Relaxed surfaces of Ni3Si2 (Cmcm)

Miller indices refer to the conventional cell with roughly a = 2.9 Å, b = 11.5 Å, c = 7.0 Å. A slab's termination, or an adsorbate's site, needn't be the most stable one. Unless it was free, the lattice is the bulk crystal's, which may come from another functional.

A (130) slab (30 Ni and 20 Si atoms), relaxed in r2SCAN:
50
Lattice="7.0559 0 0 0 7.1748 0 0 0 24.9254" pbc="T T F"
Ni 5.292 2.36 7.286
Si 1.764 6.581 7.636
Si 0.085 3.421 7.854
Si 3.443 3.421 7.854
Ni 0.368 1.129 7.966
Ni 3.16 1.129 7.966
Ni 3.866 5.734 8.055
Ni 6.717 5.734 8.055
Si 5.292 0.329 8.212
Ni 1.764 4.62 8.792
Ni 5.292 3.973 9.23
Si 1.764 1.012 9.759
Ni 0.366 2.793 10.123
Ni 3.161 2.793 10.123
Si 3.54 5.08 10.216
Si 7.044 5.08 10.216
Ni 3.93 0.235 10.258
Ni 6.654 0.235 10.258
Si 5.292 2.067 10.579
Ni 1.764 6.281 11.048
Ni 5.292 5.61 11.599
Si 1.764 2.687 11.977
Ni 0.384 4.474 12.444
Ni 3.144 4.474 12.444
Ni 3.912 1.939 12.482
Ni 6.672 1.939 12.482
Si 0 6.794 12.463
Si 3.528 6.794 12.463
Si 5.292 3.726 12.949
Ni 1.764 0.803 13.326
Ni 5.292 0.133 13.878
Si 1.764 4.347 14.347
Si 0.012 1.334 14.709
Si 3.516 1.334 14.709
Ni 0.402 6.178 14.667
Ni 3.126 6.178 14.667
Ni 3.894 3.621 14.803
Ni 6.689 3.621 14.803
Si 5.292 5.401 15.166
Ni 1.764 2.441 15.696
Ni 5.292 1.793 16.134
Si 1.764 6.084 16.713
Ni 0.338 0.68 16.87
Ni 3.189 0.68 16.87
Ni 3.896 5.284 16.96
Ni 6.688 5.284 16.96
Si 3.613 2.993 17.072
Si 6.971 2.993 17.072
Si 5.292 7.008 17.289
Ni 1.764 4.053 17.64

A (100) slab (48 Ni and 32 Si atoms), relaxed in r2SCAN:
80
Lattice="7.0559 0 0 0 11.5235 0 0 0 26.8066" pbc="T T F"
Si 3.528 0 7.124
Ni 1.726 0.314 8.406
Ni 5.33 11.21 8.406
Ni 3.847 1.807 8.517
Si 3.528 5.762 8.501
Ni 3.209 9.716 8.517
Ni 6.638 1.782 8.595
Si 1.702 2.558 8.644
Si 5.354 8.966 8.644
Ni 0.418 9.741 8.595
Si 5.299 3.115 9.716
Si 1.757 8.408 9.716
Si 0 0 9.846
Si 3.528 0 9.809
Ni 3.145 3.911 9.827
Ni 3.911 7.613 9.827
Ni 0.411 3.926 9.901
Ni 5.284 5.4 9.887
Ni 1.772 6.124 9.887
Ni 6.644 7.597 9.901
Ni 1.77 0.449 11.246
Ni 5.286 11.075 11.246
Ni 6.667 1.849 11.293
Ni 3.905 1.851 11.263
Si 1.763 2.77 11.333
Si 0 5.762 11.258
Si 3.528 5.762 11.268
Si 5.293 8.753 11.333
Ni 0.389 9.675 11.293
Ni 3.15 9.672 11.263
Si 0 0 12.644
Si 3.528 0 12.64
Si 5.285 3.048 12.648
Si 1.771 8.475 12.648
Ni 0.372 3.947 12.73
Ni 3.156 3.949 12.745
Ni 3.9 7.574 12.745
Ni 6.684 7.576 12.73
Ni 5.294 5.352 12.752
Ni 1.762 6.171 12.752
Ni 1.766 0.409 14.054
Ni 3.9 1.814 14.077
Ni 6.684 1.812 14.062
Ni 0.372 9.711 14.062
Ni 3.156 9.709 14.077
Ni 5.29 11.114 14.054
Si 1.757 2.713 14.158
Si 0 5.762 14.166
Si 3.528 5.762 14.163
Si 5.298 8.81 14.158
Si 0 0 15.538
Si 3.528 0 15.548
Si 5.291 2.991 15.473
Ni 0.378 3.911 15.544
Ni 3.139 3.913 15.514
Ni 3.917 7.61 15.514
Ni 6.678 7.613 15.544
Si 1.765 8.532 15.473
Ni 5.298 5.313 15.561
Ni 1.758 6.211 15.561
Ni 1.756 0.362 16.919
Ni 3.939 1.836 16.906
Ni 3.117 9.688 16.906
Ni 5.3 11.161 16.919
Ni 6.672 1.851 16.98
Si 0 5.762 16.997
Si 3.528 5.762 16.961
Ni 0.383 9.672 16.98
Si 1.771 2.647 17.09
Si 5.285 8.877 17.09
Si 5.23 3.204 18.162
Ni 3.11 3.979 18.211
Ni 3.946 7.544 18.211
Si 1.826 8.32 18.162
Si 0 0 18.306
Ni 0.319 3.954 18.289
Ni 6.737 7.569 18.289
Ni 5.254 5.448 18.4
Ni 1.802 6.075 18.4
Si 0 5.762 19.682

A (110) slab (24 Ni and 16 Si atoms), relaxed in r2SCAN:
40
Lattice="5.9354 0 0 0 7.0559 0 0 0 25.0478" pbc="T T F"
Si 5.911 3.642 7.072
Si 3.154 1.698 7.953
Ni 3.904 3.861 8.091
Ni 3.934 6.629 8.136
Ni 5.379 1.754 8.228
Ni 0.069 5.302 8.564
Ni 1.545 3.14 8.711
Ni 1.522 0.412 8.82
Si 2.332 5.302 8.881
Si 5.358 0.068 9.757
Si 5.379 3.467 9.753
Si 2.224 1.771 10.516
Ni 3.151 3.897 10.685
Ni 3.157 6.677 10.717
Ni 4.495 1.769 11.07
Ni 5.309 5.294 11.233
Ni 0.76 0.384 11.626
Ni 0.741 3.144 11.652
Si 1.633 5.284 11.709
Si 4.579 0.01 12.527
Si 4.554 3.538 12.521
Si 1.565 1.756 13.339
Ni 2.438 3.912 13.421
Ni 2.457 6.672 13.395
Ni 3.824 1.766 13.815
Ni 4.638 5.297 13.978
Ni 0.041 3.149 14.331
Ni 0.047 0.369 14.362
Si 0.974 5.299 14.532
Si 3.775 3.596 15.291
Si 3.754 6.995 15.295
Si 0.865 1.774 16.166
Ni 1.676 3.94 16.227
Ni 1.653 6.668 16.337
Ni 3.129 1.774 16.484
Ni 3.754 5.282 16.82
Ni 5.199 3.101 16.911
Ni 5.229 0.333 16.956
Si 0.044 5.226 17.095
Si 3.222 0.114 17.976

A (010) slab (18 Ni and 12 Si atoms), relaxed in r2SCAN with the first 13 atoms held:
30
Lattice="2.8504 0 0 0 7.0559 0 0 0 29.8541" pbc="T T F"
Ni 1.425 0.367 11.341
Ni 1.425 3.161 11.341
Ni 1.425 5.292 12.752
Si 0 0 13.171
Si 0 3.528 13.171
Ni 1.425 1.764 13.59
Ni 1.425 3.895 15.001
Ni 1.425 6.689 15.001
Si 1.425 1.764 15.919
Si 0 5.292 16.185
Ni 0 0.367 17.102
Ni 0 3.161 17.102
Ni 0 5.292 18.514
Ni 0 5.292 7.074
Si 1.425 3.54 7.402
Si 1.425 7.044 7.402
Ni 0 1.764 7.782
Ni 0 3.882 9.265
Ni 0 6.701 9.265
Si 0 1.764 10.125
Si 1.425 5.292 10.412
Si 1.425 3.53 18.935
Si 1.425 7.054 18.935
Ni 0 1.764 19.359
Ni 0 3.931 20.743
Ni 0 6.653 20.743
Si 0 1.764 21.683
Si 1.425 5.292 22.036
Ni 1.425 0.389 22.695
Ni 1.425 3.139 22.695
